Relaxed structures from a DFT study of an N dangling bond (backed by two Si) near the interface of Si3N4 on Si(111)

They can include metastable forms and reference structures, such as a clean host or a free molecule. Learned potentials proposed many of the starting structures, and made any amorphous part.

A periodic cell (H24N83Si172, charge +1), relaxed in HSE06:
279
Lattice="11.5491 0 0 0 13.3358 0 -0.9832 0.6514 26.3475" pbc="T T T"
Si 7.438 6.509 0.45
Si 1.615 3.398 0.491
Si 11.148 6.691 0.462
Si 3.617 6.924 0.568
Si 11.231 0.317 0.72
Si 5.286 3.603 0.7
Si 1.787 10.185 0.659
Si 5.692 10.21 0.713
Si 3.494 0.194 0.774
Si 9.321 10.234 0.921
Si 9.355 3.391 0.989
Si 7.497 0.188 1.146
Si 1.645 5.691 1.185
Si 11.319 9.001 1.256
Si 7.477 8.85 1.385
Si 5.449 5.763 1.522
Si 3.688 9.101 1.452
Si 1.578 12.398 1.493
Si 5.471 12.406 1.55
Si 3.49 2.389 1.567
Si 7.268 2.481 1.598
Si 9.331 5.668 1.587
Si 11.333 2.413 1.711
Si 9.44 12.418 1.79
Si 1.673 5.684 3.663
Si 11.327 9.005 3.711
Si 3.638 9.047 3.81
Si 7.45 8.972 3.787
Si 3.56 2.382 3.911
Si 7.39 2.411 3.935
Si 5.515 5.741 3.883
Si 9.355 5.705 3.925
Si 1.636 12.385 3.869
Si 5.487 12.398 3.891
Si 11.309 2.372 4.02
Si 9.431 12.374 4.07
Si 1.694 7.897 4.528
Si 3.569 4.612 4.627
Si 11.32 4.62 4.646
Si 9.4 7.941 4.615
Si 7.425 11.234 4.598
Si 3.576 11.257 4.624
Si 1.674 1.247 4.742
Si 5.487 1.277 4.704
Si 9.332 1.286 4.727
Si 7.418 4.617 4.705
Si 5.524 7.947 4.669
Si 11.335 11.194 4.685
Si 1.694 7.892 6.92
Si -0.254 4.589 7.011
Si 3.588 4.583 7.013
Si 7.439 4.598 7.047
Si 5.511 7.939 7.019
Si 9.378 7.922 6.979
Si -0.233 11.242 7.026
Si 3.599 11.246 6.976
Si 7.416 11.251 6.976
Si 1.681 1.25 7.087
Si 9.337 1.246 7.069
Si 5.513 1.266 7.053
Si -0.233 6.81 7.747
Si 1.687 10.116 7.731
Si 9.352 10.147 7.725
Si 1.655 3.49 7.841
Si 9.356 3.458 7.821
Si 3.6 6.79 7.791
Si 7.429 6.827 7.776
Si 5.513 10.155 7.823
Si 3.612 13.447 7.8
Si -0.264 13.485 7.827
Si 5.528 3.49 7.852
Si 7.406 13.462 7.857
Si -0.23 6.791 10.095
Si 7.402 6.803 10.121
Si 1.684 10.14 10.059
Si 9.347 10.14 10.055
Si 3.634 13.428 10.132
Si 9.335 3.404 10.184
Si 1.647 3.488 10.218
Si 5.561 3.478 10.236
Si 3.623 6.76 10.159
Si 5.523 10.14 10.2
Si 7.397 13.445 10.25
Si -0.258 13.504 10.196
Si 9.344 5.667 10.744
Si 3.608 2.325 10.832
Si -0.263 9.04 10.754
Si 3.564 8.993 10.842
Si 7.475 9.007 10.917
Si 9.368 12.332 10.886
Si 1.692 12.362 10.873
Si 1.681 5.727 11
Si 7.434 2.307 11.148
Si -0.285 2.399 11.076
Si 5.538 5.692 11.09
Si 5.477 12.326 11.116
Si 9.276 5.657 13.033
Si 3.601 2.319 13.129
Si -0.278 9.05 13.059
Si 3.503 9.026 13.155
Si 9.37 12.304 13.209
Si 1.669 12.421 13.208
Si 7.459 8.989 13.271
Si 1.751 5.781 13.397
Si -0.322 2.485 13.504
Si 5.557 5.709 13.529
Si 5.419 12.278 13.549
Si 7.442 2.253 13.628
Si 9.439 7.812 13.849
Si -0.206 11.241 13.911
Si 1.666 1.338 14.032
Si -0.32 4.935 14.025
Si 5.441 8.055 14.034
Si 3.618 4.448 14.086
Si 1.555 8.051 14.076
Si 7.465 11.193 14.058
Si 3.401 11.111 14.166
Si 9.505 1.026 14.29
Si 5.302 1.173 14.349
Si 7.57 4.594 14.299
N 9.941 7.29 15.5
H 7.642 11.061 15.533
N 0.157 11.239 15.647
N 1.944 1.454 15.737
N 3.521 3.875 15.696
N 10.777 5.955 15.659
N 5.368 8.662 15.654
H 7.072 2.157 15.805
N 1.085 8.476 15.819
N 3.024 10.481 15.819
N 9.843 13.591 15.861
N 8.017 4.788 15.993
N 4.766 1.218 16.075
Si 3.336 2.239 16.315
H 6.097 8.297 16.261
Si 1.369 10.173 16.346
H 1.519 0.793 16.391
Si -0.27 7.691 16.456
H -0.324 3.218 16.598
Si 9.595 5.006 16.629
Si 4.31 9.583 16.643
Si -0.583 12.418 16.679
N 7.127 2.259 16.816
N 10.274 3.448 16.851
Si 8.761 13.38 17.204
Si 7.061 3.943 17.26
Si 4.005 4.397 17.286
N 7.042 13.028 17.271
Si 5.93 1.152 17.386
H 8.261 8.041 17.411
N 5.605 4.635 17.521
H 3.243 7.64 17.525
H 3.532 12.458 17.588
H 1.968 5.349 17.73
N 5.226 10.583 17.69
N 9.674 11.94 17.685
N 0.652 13.086 17.744
N 3.648 8.529 17.806
N 3.25 2.878 17.895
N 2.912 5.536 18.043
N 1.015 10.448 18.038
Si 6.617 11.524 18.044
N 9.583 5.894 18.094
N 10.862 8.238 18.051
H 0.308 0.585 18.21
Si 9.65 2.747 18.284
Si 9.262 7.516 18.332
N 9.376 1.078 18.425
N 7.857 10.391 18.537
N 3.233 12.186 18.518
N 8.187 3.678 18.613
Si 1.57 11.983 18.731
H 9.838 5.392 18.937
N 5.129 1.446 19.02
Si 0.113 9.414 19.076
H 0.129 3.572 19.162
Si 4.458 11.177 19.189
Si 9.243 11.247 19.153
Si 4.438 8.405 19.309
N -0.598 2.922 19.427
N 6.131 8.139 19.364
H 7.327 1.107 19.536
Si 3.762 2.569 19.459
N 5.893 12.085 19.486
Si 7.338 9.287 19.678
Si 3.081 5.593 19.756
Si 8.685 0.697 19.941
H 1.63 1.791 19.932
N 8.479 7.809 19.938
N 10.354 10.192 20.015
N 3.714 7.141 20.149
Si 7.789 4.197 20.17
Si 5.586 13.6 20.177
N 4.067 4.177 20.273
N 6.609 5.436 20.283
N 4.13 9.834 20.273
N 8.596 12.359 20.322
N 1.197 9.029 20.366
N 2.446 1.994 20.502
N 1.531 6.132 20.537
Si 6.833 7.036 20.461
N 1.52 11.989 20.459
H 9.108 7.904 20.741
Si 2.213 7.707 20.84
N 9.287 4.555 20.916
Si 10.376 3.183 21.007
N 9.17 1.847 21.145
N 6.775 3.255 21.218
Si 5.51 4.434 21.221
N 7.216 9.954 21.216
N 4.381 12.973 21.271
Si 1.375 10.511 21.392
N 6.579 0.673 21.566
Si 2.781 12.532 21.632
Si 7.747 11.57 21.72
N 0.332 3.937 21.778
Si 10.22 10.125 21.798
Si 0.664 5.595 21.903
Si 7.614 1.983 21.972
Si 3.775 9.664 22.042
N 6.553 7.372 22.134
Si 2.091 1.974 22.216
N 2.755 10.955 22.348
N 2.73 8.279 22.384
Si 9.437 5.059 22.515
N -0.839 6.231 22.516
Si 6.619 8.992 22.545
N 0.156 10.459 22.528
N 9.127 11.191 22.606
Si 5.499 13.159 22.577
N 9.617 8.722 22.757
N 2.441 13.696 22.779
N 5.201 5.004 22.866
N 6.537 11.907 23.005
H 2.596 5.488 23.122
N 5.093 9.562 23.061
N 0.616 1.945 23.185
N 3.349 2.711 23.253
N 8.068 5.522 23.317
N 1.681 5.901 23.283
N 9.955 3.622 23.379
Si 6.473 6.127 23.385
Si 0.106 3.544 23.483
N 7.82 1.921 23.665
Si 10.485 7.495 23.652
Si 1.972 7.556 23.78
Si 8.911 9.943 23.795
Si 3.312 1.099 24.038
Si 4.41 3.869 24.004
N 4.976 13.928 24.016
N 0.427 8.224 24.133
N 7.295 9.551 24.077
Si 5.952 10.669 24.07
Si 0.193 9.959 24.185
Si 6.37 1.545 24.565
Si 9.138 2.684 24.579
Si 0.599 1.732 24.895
N 5.619 3.005 24.877
N 10.175 10.18 24.913
Si 8.366 5.714 25
H 3.898 7.99 24.969
H 2.029 11.203 24.973
N 6.745 6.463 25.147
N 9.69 6.887 25.127
N 0.632 3.509 25.156
H 6.302 3.679 25.217
N 2.963 7.655 25.174
H 4.959 12.264 25.225
N 10.365 1.485 25.344
H 3.381 5.579 25.323
N 1.136 10.838 25.274
H 10.139 11.105 25.323
N 2.17 1.014 25.386
N 3.887 4.705 25.391
N 5.068 11.261 25.378
N 8.559 4.049 25.588
H 7.67 13.331 25.6
H 8.142 11.27 25.831
N 7.082 0.775 25.863

A periodic cell (H24N83Si172, charge -1), relaxed in HSE06:
279
Lattice="11.5491 0 0 0 13.3358 0 -0.9832 0.6514 26.3475" pbc="T T T"
Si 7.442 6.506 0.444
Si 1.62 3.394 0.489
Si 11.149 6.687 0.458
Si 3.62 6.924 0.558
Si 1.788 10.184 0.646
Si 11.234 0.318 0.721
Si 5.289 3.602 0.693
Si 5.696 10.21 0.702
Si 3.498 0.192 0.766
Si 9.325 10.238 0.92
Si 9.354 3.39 0.993
Si 7.498 0.189 1.14
Si 1.649 5.691 1.183
Si 11.321 9.001 1.252
Si 7.48 8.853 1.383
Si 3.691 9.103 1.445
Si 5.452 5.764 1.518
Si 1.581 12.398 1.486
Si 5.474 12.408 1.542
Si 3.494 2.389 1.566
Si 7.269 2.481 1.601
Si 9.333 5.668 1.588
Si 11.334 2.415 1.713
Si 9.441 12.424 1.793
Si 1.676 5.694 3.664
Si 11.33 9.016 3.709
Si 7.454 8.983 3.785
Si 3.641 9.056 3.807
Si 3.563 2.393 3.91
Si 7.392 2.422 3.939
Si 9.358 5.717 3.926
Si 5.519 5.751 3.882
Si 1.636 12.398 3.859
Si 5.489 12.411 3.884
Si 11.311 2.385 4.022
Si 9.433 12.392 4.074
Si 1.696 7.909 4.533
Si 3.572 4.624 4.631
Si 9.404 7.953 4.619
Si 7.427 11.249 4.597
Si 3.575 11.272 4.612
Si 1.675 1.259 4.743
Si 5.489 1.289 4.708
Si 9.335 1.306 4.744
Si 7.423 4.628 4.712
Si 11.323 4.633 4.653
Si 5.528 7.958 4.673
Si 11.337 11.21 4.683
Si 1.696 7.91 6.928
Si -0.252 4.61 7.019
Si 3.592 4.602 7.018
Si 9.383 7.941 6.983
Si 5.52 7.955 7.026
Si -0.231 11.267 7.023
Si 3.593 11.272 6.958
Si 7.416 11.274 6.972
Si 1.681 1.271 7.088
Si 5.516 1.287 7.058
Si 9.341 1.281 7.091
Si 7.447 4.617 7.055
Si 1.69 10.14 7.726
Si 9.354 10.173 7.717
Si -0.232 6.828 7.763
Si 3.606 6.81 7.8
Si 7.44 6.841 7.794
Si 5.501 10.183 7.804
Si -0.261 13.509 7.841
Si 3.612 13.468 7.8
Si 1.657 3.51 7.851
Si 5.534 3.512 7.862
Si 9.363 3.495 7.864
Si 7.409 13.485 7.865
Si 9.351 10.171 10.041
Si -0.233 6.816 10.111
Si 7.425 6.824 10.142
Si 1.682 10.167 10.051
Si 3.63 13.458 10.132
Si 1.648 3.515 10.227
Si 5.571 3.508 10.248
Si 9.351 3.472 10.239
Si 3.628 6.781 10.168
Si 5.501 10.178 10.17
Si -0.254 13.544 10.212
Si 7.402 13.475 10.258
Si -0.261 9.069 10.745
Si 3.613 2.355 10.833
Si 3.558 9.019 10.841
Si 9.361 5.727 10.877
Si 7.451 9.056 10.856
Si 1.693 12.386 10.878
Si 9.374 12.359 10.889
Si 1.685 5.753 11.011
Si -0.276 2.432 11.121
Si 5.552 5.723 11.107
Si 5.472 12.356 11.112
Si 7.449 2.34 11.159
Si -0.326 9.059 13.038
Si 3.608 2.354 13.131
Si 9.358 5.822 13.189
Si 3.463 9.035 13.153
Si 7.419 9.066 13.174
Si 9.377 12.335 13.213
Si 1.661 12.441 13.214
Si 1.771 5.805 13.396
Si 5.396 12.314 13.546
Si 7.471 2.297 13.633
Si -0.289 2.571 13.555
Si 5.599 5.739 13.551
Si -0.208 11.237 13.895
Si 1.671 1.357 14.023
Si 9.349 8.036 14.023
Si 5.437 8.106 13.992
Si 7.441 11.239 14.017
Si 3.644 4.486 14.079
Si 1.509 8.065 14.076
Si -0.252 5.028 14.209
Si 3.383 11.114 14.166
Si 9.541 1.059 14.29
Si 5.321 1.211 14.332
Si 7.645 4.646 14.308
H 7.614 11.068 15.487
N 5.407 8.75 15.602
N 0.165 11.24 15.624
N 1.971 1.445 15.729
N 3.541 3.881 15.683
N 9.656 8.162 15.658
H 7.123 2.135 15.794
N -0.478 5.804 15.826
N 1.041 8.434 15.79
N 3.002 10.458 15.81
N 9.845 13.583 15.853
N 8.093 4.785 15.999
N 4.791 1.239 16.064
H 6.231 8.515 16.148
Si 3.352 2.245 16.3
Si -0.462 7.63 16.275
Si 1.323 10.102 16.315
H 1.54 0.785 16.38
Si 9.72 5.02 16.603
Si 4.311 9.588 16.618
H -0.305 3.202 16.671
Si -0.582 12.395 16.658
N 7.173 2.245 16.804
N 10.267 3.393 16.848
Si 7.119 3.943 17.242
Si 8.771 13.372 17.199
Si 4.038 4.394 17.27
N 7.048 13.023 17.277
Si 5.954 1.159 17.371
N 5.642 4.604 17.5
H 3.234 7.646 17.502
H 8.113 8.007 17.524
H 2.015 5.468 17.649
H 3.516 12.427 17.575
N 5.226 10.582 17.679
N 9.677 11.93 17.677
N 0.652 13.059 17.729
N 3.676 8.516 17.782
N 3.267 2.877 17.883
N 2.951 5.531 18.031
N 0.998 10.402 18.021
Si 6.62 11.517 18.042
N 9.501 5.858 18.089
N 10.867 8.142 18.06
H 0.3 0.545 18.21
Si 9.643 2.727 18.277
Si 9.251 7.508 18.275
N 9.39 1.054 18.435
N 7.853 10.388 18.54
N 3.221 12.162 18.507
N 8.177 3.622 18.634
Si 1.555 11.935 18.702
H 10.033 5.477 18.863
N 5.14 1.443 19.013
Si 0.086 9.332 19.029
H 0.137 3.549 19.141
Si 9.251 11.227 19.138
Si 4.456 11.163 19.171
Si 4.446 8.391 19.292
Si 3.775 2.566 19.443
N -0.591 2.905 19.419
N 6.132 8.13 19.376
H 7.336 1.094 19.547
N 5.887 12.075 19.486
Si 3.088 5.587 19.737
Si 7.364 9.258 19.666
Si 8.697 0.678 19.94
H 1.644 1.774 19.918
N 8.48 7.79 19.951
N 10.351 10.168 20.007
N 3.709 7.138 20.14
Si 7.799 4.191 20.162
Si 5.587 13.593 20.166
N 4.074 4.171 20.265
N 6.617 5.428 20.287
N 4.126 9.822 20.26
N 8.601 12.342 20.319
N 1.187 9.008 20.354
N 1.514 11.97 20.44
N 2.453 1.991 20.492
N 1.538 6.112 20.535
Si 6.859 7.028 20.453
H 9.116 7.877 20.744
Si 2.207 7.697 20.823
N 9.29 4.533 20.93
Si 10.379 3.17 20.985
N 9.181 1.828 21.152
N 6.784 3.252 21.225
Si 5.518 4.426 21.212
N 7.218 9.94 21.209
N 4.376 12.97 21.266
Si 1.365 10.49 21.364
N 6.572 0.672 21.566
Si 2.774 12.515 21.611
Si 7.75 11.55 21.704
N 0.331 3.922 21.782
Si 10.217 10.107 21.777
Si 0.668 5.581 21.895
Si 7.619 1.975 21.962
Si 3.772 9.654 22.022
N 6.553 7.36 22.135
Si 2.09 1.966 22.203
N 2.745 10.94 22.332
N 2.731 8.266 22.374
Si 9.441 5.043 22.518
N -0.832 6.214 22.522
Si 6.615 8.982 22.531
N 0.152 10.443 22.515
N 9.128 11.174 22.599
Si 5.497 13.148 22.565
N 9.619 8.706 22.758
N 2.436 13.684 22.765
N 5.203 4.993 22.865
N 5.088 9.556 23.05
N 6.539 11.899 22.995
H 2.605 5.49 23.103
N 0.618 1.935 23.188
N 3.347 2.7 23.248
N 8.07 5.512 23.319
N 1.686 5.889 23.281
N 9.961 3.627 23.41
Si 6.475 6.12 23.375
Si 0.107 3.536 23.483
Si 10.487 7.483 23.647
N 7.821 1.916 23.663
Si 1.974 7.549 23.766
Si 8.91 9.929 23.783
Si 3.31 1.085 24.022
Si 4.411 3.86 23.995
N 4.974 13.913 24.012
N 0.428 8.213 24.133
N 7.292 9.542 24.071
Si 5.952 10.66 24.054
Si 0.189 9.949 24.168
Si 6.369 1.534 24.553
Si 9.133 2.679 24.583
Si 0.603 1.726 24.894
N 5.613 2.991 24.876
N 10.172 10.17 24.908
Si 8.364 5.706 24.998
H 3.898 7.991 24.957
H 2.02 11.201 24.953
N 6.746 6.458 25.146
N 9.691 6.877 25.129
N 0.643 3.499 25.16
H 6.299 3.664 25.212
N 2.965 7.652 25.165
H 4.955 12.256 25.207
N 10.365 1.481 25.348
H 3.392 5.577 25.312
N 1.131 10.833 25.261
H 10.137 11.098 25.308
N 2.173 1.003 25.38
N 3.89 4.699 25.385
N 5.072 11.255 25.369
N 8.547 4.042 25.595
H 7.673 13.329 25.599
H 8.147 11.277 25.832
N 7.081 0.771 25.857

A periodic cell (H24N83Si172, net moment 1 μB), relaxed in HSE06:
279
Lattice="11.5491 0 0 0 13.3358 0 -0.9832 0.6514 26.3475" pbc="T T T"
Si 7.44 6.503 0.45
Si 1.617 3.391 0.494
Si 11.147 6.684 0.462
Si 3.617 6.922 0.562
Si 1.785 10.182 0.649
Si 11.23 0.315 0.725
Si 5.286 3.599 0.698
Si 5.693 10.207 0.709
Si 3.494 0.189 0.77
Si 9.322 10.235 0.924
Si 9.353 3.386 0.995
Si 7.495 0.185 1.146
Si 1.647 5.689 1.184
Si 11.318 8.999 1.252
Si 7.478 8.849 1.385
Si 3.687 9.1 1.448
Si 5.449 5.761 1.521
Si 1.577 12.395 1.489
Si 5.47 12.405 1.546
Si 3.492 2.386 1.568
Si 7.267 2.478 1.602
Si 9.332 5.664 1.59
Si 11.332 2.411 1.716
Si 9.439 12.421 1.796
Si 1.675 5.692 3.665
Si 11.329 9.014 3.709
Si 7.453 8.981 3.787
Si 3.64 9.053 3.809
Si 3.561 2.391 3.912
Si 7.391 2.42 3.939
Si 5.516 5.749 3.884
Si 9.357 5.714 3.928
Si 1.634 12.396 3.861
Si 5.487 12.408 3.887
Si 11.31 2.382 4.024
Si 9.431 12.389 4.077
Si 1.695 7.906 4.533
Si 3.57 4.621 4.631
Si 9.403 7.951 4.618
Si 7.425 11.246 4.597
Si 3.573 11.269 4.612
Si 1.674 1.256 4.743
Si 5.488 1.287 4.708
Si 9.333 1.303 4.744
Si 7.421 4.626 4.709
Si 11.321 4.63 4.652
Si 5.527 7.955 4.673
Si 11.336 11.207 4.683
Si 1.696 7.908 6.927
Si -0.252 4.607 7.017
Si 3.59 4.599 7.018
Si 9.383 7.939 6.982
Si 5.519 7.952 7.027
Si -0.231 11.266 7.023
Si 3.593 11.27 6.958
Si 7.414 11.273 6.971
Si 1.681 1.269 7.088
Si 5.514 1.286 7.057
Si 9.339 1.278 7.091
Si 7.444 4.614 7.051
Si 1.69 10.139 7.724
Si 9.354 10.172 7.714
Si 1.657 3.508 7.849
Si -0.232 6.826 7.758
Si 3.606 6.807 7.799
Si 7.44 6.837 7.789
Si 5.501 10.18 7.803
Si -0.261 13.508 7.838
Si 3.612 13.466 7.799
Si 5.532 3.51 7.86
Si 9.36 3.494 7.857
Si 7.407 13.483 7.863
Si 1.686 10.17 10.048
Si 9.35 10.173 10.037
Si -0.229 6.814 10.106
Si 7.417 6.82 10.137
Si 3.631 13.456 10.132
Si 1.647 3.513 10.226
Si 5.568 3.505 10.246
Si 9.345 3.461 10.233
Si 3.627 6.779 10.167
Si 5.498 10.178 10.168
Si -0.256 13.541 10.208
Si 7.398 13.473 10.256
Si -0.259 9.07 10.73
Si 3.611 2.352 10.835
Si 3.558 9.016 10.841
Si 7.451 9.051 10.846
Si 9.362 5.726 10.863
Si 1.692 12.389 10.88
Si 9.371 12.362 10.888
Si 1.685 5.75 11.01
Si -0.279 2.433 11.114
Si 5.55 5.719 11.11
Si 5.471 12.353 11.115
Si 7.444 2.338 11.16
Si -0.279 9.081 13.02
Si 3.61 2.352 13.132
Si 9.363 5.774 13.177
Si 3.468 9.045 13.154
Si 7.398 9.054 13.162
Si 9.375 12.335 13.21
Si 1.667 12.454 13.215
Si 1.784 5.81 13.396
Si -0.31 2.566 13.544
Si 5.402 12.307 13.549
Si 7.467 2.295 13.632
Si 5.596 5.74 13.553
Si -0.2 11.257 13.9
Si 1.673 1.373 14.035
Si 5.43 8.099 14.011
Si 9.385 8.063 13.964
Si 7.453 11.228 14.025
Si 3.653 4.478 14.09
Si 1.527 8.067 14.086
Si -0.226 5.046 14.241
Si 3.385 11.122 14.179
Si 9.534 1.058 14.305
Si 5.32 1.207 14.344
Si 7.642 4.651 14.335
H 7.632 11.042 15.493
N 9.657 8.008 15.605
N 5.402 8.743 15.615
N 0.152 11.232 15.63
N 1.965 1.453 15.738
N 3.539 3.881 15.691
H 7.112 2.135 15.801
N 1.032 8.438 15.794
N 2.998 10.457 15.814
N -0.471 5.799 15.854
N 9.84 13.581 15.861
N 8.101 4.786 16.017
N 4.787 1.236 16.068
H 6.208 8.482 16.176
Si 3.351 2.246 16.311
Si -0.428 7.606 16.308
Si 1.323 10.108 16.325
H 1.53 0.793 16.387
Si 9.721 5.004 16.637
Si 4.305 9.585 16.632
H -0.298 3.191 16.696
Si -0.588 12.394 16.67
N 7.167 2.242 16.811
N 10.272 3.381 16.862
Si 8.763 13.367 17.207
Si 7.116 3.937 17.257
Si 4.038 4.396 17.281
N 7.042 13.016 17.276
Si 5.949 1.154 17.382
N 5.643 4.611 17.497
H 3.24 7.633 17.511
H 8.153 7.975 17.522
H 3.515 12.427 17.581
H 2.01 5.44 17.666
N 5.22 10.58 17.686
N 9.669 11.921 17.678
N 0.649 13.06 17.733
N 3.668 8.511 17.788
N 3.269 2.878 17.89
N 2.948 5.532 18.037
N 10.857 8.152 18.045
N 0.992 10.406 18.024
Si 6.614 11.512 18.048
N 9.531 5.844 18.123
H 0.294 0.545 18.215
Si 9.643 2.716 18.295
Si 9.257 7.485 18.33
N 9.385 1.044 18.442
N 7.848 10.377 18.54
N 3.218 12.16 18.512
N 8.177 3.619 18.641
Si 1.553 11.938 18.712
H 10.006 5.429 18.915
N 5.135 1.438 19.017
Si 0.086 9.337 19.036
Si 9.243 11.219 19.144
H 0.14 3.53 19.163
Si 4.452 11.163 19.183
Si 4.441 8.389 19.3
N -0.595 2.892 19.437
N 6.129 8.122 19.377
H 7.33 1.084 19.547
Si 3.77 2.563 19.454
N 5.885 12.073 19.489
Si 3.085 5.583 19.747
Si 7.352 9.256 19.676
Si 8.689 0.67 19.95
H 1.647 1.745 19.926
N 8.478 7.787 19.969
N 10.345 10.158 20.007
N 3.708 7.133 20.147
Si 7.795 4.183 20.174
Si 5.583 13.589 20.173
N 4.072 4.168 20.271
N 6.614 5.421 20.291
N 4.123 9.819 20.266
N 8.595 12.333 20.322
N 1.185 9.004 20.353
N 1.508 11.968 20.445
N 2.45 1.989 20.497
N 1.535 6.109 20.538
Si 6.845 7.021 20.465
Si 2.204 7.693 20.829
H 9.099 7.881 20.775
N 9.289 4.528 20.933
Si 10.375 3.161 21.007
N 9.172 1.822 21.158
N 6.778 3.245 21.231
Si 5.514 4.421 21.222
N 7.209 9.935 21.215
N 4.373 12.962 21.268
Si 1.362 10.487 21.37
N 6.569 0.664 21.57
Si 2.769 12.514 21.619
Si 7.744 11.545 21.712
N 0.334 3.917 21.788
Si 10.213 10.1 21.783
Si 0.667 5.577 21.903
Si 7.613 1.968 21.972
Si 3.767 9.651 22.031
N 6.543 7.356 22.142
Si 2.084 1.966 22.209
N 2.741 10.938 22.336
N 2.724 8.265 22.378
Si 9.438 5.041 22.523
N -0.834 6.209 22.526
Si 6.608 8.978 22.541
N 0.149 10.436 22.517
N 9.124 11.167 22.602
Si 5.492 13.143 22.571
N 9.613 8.699 22.759
N 2.431 13.683 22.769
N 5.199 4.989 22.871
N 6.534 11.894 23.001
H 2.604 5.488 23.112
N 5.082 9.553 23.058
N 0.612 1.93 23.192
N 3.342 2.698 23.253
N 8.067 5.511 23.322
N 1.685 5.888 23.285
N 9.956 3.615 23.402
Si 6.47 6.115 23.385
Si 0.104 3.532 23.49
N 7.816 1.91 23.67
Si 10.484 7.478 23.652
Si 1.97 7.547 23.773
Si 8.906 9.923 23.788
Si 3.305 1.083 24.028
Si 4.406 3.856 24.002
N 4.969 13.91 24.014
N 0.424 8.211 24.137
N 7.288 9.537 24.076
Si 5.948 10.657 24.063
Si 0.186 9.945 24.174
Si 6.363 1.529 24.561
Si 9.131 2.674 24.586
Si 0.597 1.72 24.899
N 5.608 2.987 24.882
N 10.169 10.165 24.911
Si 8.363 5.703 25.002
H 3.895 7.992 24.961
H 2.015 11.204 24.956
N 9.688 6.874 25.132
N 0.636 3.496 25.164
H 6.294 3.66 25.218
N 6.744 6.453 25.152
N 2.963 7.651 25.169
H 4.952 12.254 25.214
H 3.39 5.577 25.318
N 1.127 10.832 25.265
H 10.132 11.095 25.308
N 2.168 0.999 25.384
N 10.361 1.477 25.351
N 3.887 4.697 25.39
N 5.068 11.253 25.376
N 8.549 4.039 25.596
H 7.665 13.32 25.603
H 8.143 11.275 25.835
N 7.075 0.763 25.863
